Relaxed surfaces of NiTe2 (P-3m1)

Miller indices refer to the conventional cell with roughly a = 3.8 Å, c = 5.3 Å. A slab's termination, or an adsorbate's site, needn't be the most stable one. Unless it was free, the lattice is the bulk crystal's, which may come from another functional.

A (0001) slab with O2H added as an adsorbate (HNi6O2Te12), relaxed in r2SCAN with the first 9 atoms held:
21
Lattice="0 6.6678 0 -5.7745 3.3339 0 0 0 22.145" pbc="T T F"
Te -1.925 1.111 5.78
Te -3.85 4.445 5.78
Te 0 4.445 5.78
Ni 0 0 7.109
Ni -1.925 3.334 7.109
Ni -3.85 6.668 7.109
Te -3.85 2.223 8.398
Te 0 2.223 8.398
Te -1.925 5.557 8.398
Te -1.935 7.706 11.18
Te -3.818 4.463 11.382
Te -0.039 4.47 11.404
Ni -1.936 3.242 12.515
Ni -0.024 0.066 12.618
Ni -3.837 6.726 12.635
Te -3.841 2.308 13.898
Te -0.029 2.296 13.899
Te -1.93 5.765 14.031
O -2.132 7.107 15.627
H -0.52 0.8 16.541
O -1.171 6.757 16.646
